Relaxed surfaces of Sb2SeBr (R-3m)

Miller indices refer to the conventional cell with roughly a = 4.1 Å, c = 60.7 Å. A slab's termination, or an adsorbate's site, needn't be the most stable one. Unless it was free, the lattice is the bulk crystal's, which may come from another functional.

A (0001) slab (2 Br, 4 Sb and 2 Se atoms), relaxed in r2SCAN+D4:
8
Lattice="4.0682 0 0 -2.0341 3.5232 0 0 0 28.9892" pbc="T T F"
Se 0 0 7.153
Sb 2.034 1.174 8.652
Br 0 2.349 10.542
Sb 0 0 13.687
Sb 2.034 1.174 15.302
Br 0 2.349 18.448
Sb 0 0 20.338
Se 2.034 1.174 21.836
